Relaxed structures: Pb2TeI2

In Pb2TeI2, every I atom was replaced by Cl or Br. Each began in the structure of Pb2TeI2, and the atoms and the lattice relaxed within its symmetry.

Pb2TeI2 (R-3m), relaxed in LDA (GPAW):
{"group": "R-3m", "cell": {"a": 4.484, "c": 31.335}, "sites": [["I", "6c", 0, 0, 0.215], ["Pb", "6c", 0, 0, 0.3924], ["Te", "3a", 0, 0, 0]]}

Pb2TeI2 (R-3m), relaxed in vdW-DF3-opt2 (Quantum ESPRESSO):
{"group": "R-3m", "cell": {"a": 4.58, "c": 32.229}, "sites": [["I", "6c", 0, 0, 0.216], ["Pb", "6c", 0, 0, 0.3921], ["Te", "3a", 0, 0, 0]]}

Pb2TeI2 (R-3m), relaxed in r2SCAN+rVV10+SOC (our DFT code):
{"group": "R-3m", "cell": {"a": 4.559, "c": 32.41}, "sites": [["I", "6c", 0, 0, 0.2168], ["Pb", "6c", 0, 0, 0.3917], ["Te", "3a", 0, 0, 0]]}

Pb2TeCl2 (R-3m), relaxed in rVV10 (our DFT code):
{"group": "R-3m", "cell": {"a": 4.546, "c": 27.265}, "sites": [["Cl", "6c", 0, 0, 0.2105], ["Pb", "6c", 0, 0, 0.4061], ["Te", "3a", 0, 0, 0]]}

Pb2TeCl2 (R-3m), relaxed in vdW-DF3-opt2 (Quantum ESPRESSO):
{"group": "R-3m", "cell": {"a": 4.483, "c": 27.45}, "sites": [["Cl", "6c", 0, 0, 0.2119], ["Pb", "6c", 0, 0, 0.4048], ["Te", "3a", 0, 0, 0]]}

Pb2TeCl2 (R-3m), relaxed in optB88-vdW (CP2K):
{"group": "R-3m", "cell": {"a": 4.597, "c": 27.32}, "sites": [["Cl", "6c", 0, 0, 0.2105], ["Pb", "6c", 0, 0, 0.4063], ["Te", "3a", 0, 0, 0]]}

Pb2TeBr2 (R-3m), relaxed in rVV10 (our DFT code):
{"group": "R-3m", "cell": {"a": 4.569, "c": 29.54}, "sites": [["Br", "6c", 0, 0, 0.2119], ["Pb", "6c", 0, 0, 0.4], ["Te", "3a", 0, 0, 0]]}

Pb2TeBr2 (R-3m), relaxed in LDA (GPAW):
{"group": "R-3m", "cell": {"a": 4.411, "c": 28.942}, "sites": [["Br", "6c", 0, 0, 0.2127], ["Pb", "6c", 0, 0, 0.3991], ["Te", "3a", 0, 0, 0]]}

Pb2TeBr2 (R-3m), relaxed in vdW-DF3-opt2 (Quantum ESPRESSO):
{"group": "R-3m", "cell": {"a": 4.509, "c": 29.655}, "sites": [["Br", "6c", 0, 0, 0.2135], ["Pb", "6c", 0, 0, 0.3989], ["Te", "3a", 0, 0, 0]]}

Pb2TeBr2 (R-3m), relaxed in r2SCAN+rVV10+SOC (our DFT code):
{"group": "R-3m", "cell": {"a": 4.492, "c": 29.754}, "sites": [["Br", "6c", 0, 0, 0.2144], ["Pb", "6c", 0, 0, 0.3983], ["Te", "3a", 0, 0, 0]]}

Pb2TeBr2 (R-3m), relaxed in optB88-vdW (CP2K):
{"group": "R-3m", "cell": {"a": 4.626, "c": 29.535}, "sites": [["Br", "6c", 0, 0, 0.2121], ["Pb", "6c", 0, 0, 0.4002], ["Te", "3a", 0, 0, 0]]}

Pb2TeBr2 (R-3m), held on the lattice of Pb2TeI2, relaxed in r2SCAN+rVV10 (our DFT code):
{"group": "R-3m", "cell": {"a": 4.572, "c": 32.367}, "sites": [["Br", "6c", 0, 0, 0.2249], ["Pb", "6c", 0, 0, 0.393], ["Te", "3a", 0, 0, 0]]}

Pb2TeBr2 (R-3m), held on the lattice of Pb2TeI2, relaxed in rVV10 (our DFT code):
{"group": "R-3m", "cell": {"a": 4.638, "c": 32.19}, "sites": [["Br", "6c", 0, 0, 0.2218], ["Pb", "6c", 0, 0, 0.3948], ["Te", "3a", 0, 0, 0]]}

Pb2TeBr2 (R-3m), held on the lattice of Pb2TeI2, relaxed in vdW-DF3-opt2 (Quantum ESPRESSO):
{"group": "R-3m", "cell": {"a": 4.582, "c": 32.235}, "sites": [["Br", "6c", 0, 0, 0.2236], ["Pb", "6c", 0, 0, 0.3936], ["Te", "3a", 0, 0, 0]]}

Pb2TeBr2 (R-3m), held on the lattice of Pb2TeI2, relaxed in optB88-vdW (CP2K):
{"group": "R-3m", "cell": {"a": 4.688, "c": 32.661}, "sites": [["Br", "6c", 0, 0, 0.2232], ["Pb", "6c", 0, 0, 0.3942], ["Te", "3a", 0, 0, 0]]}
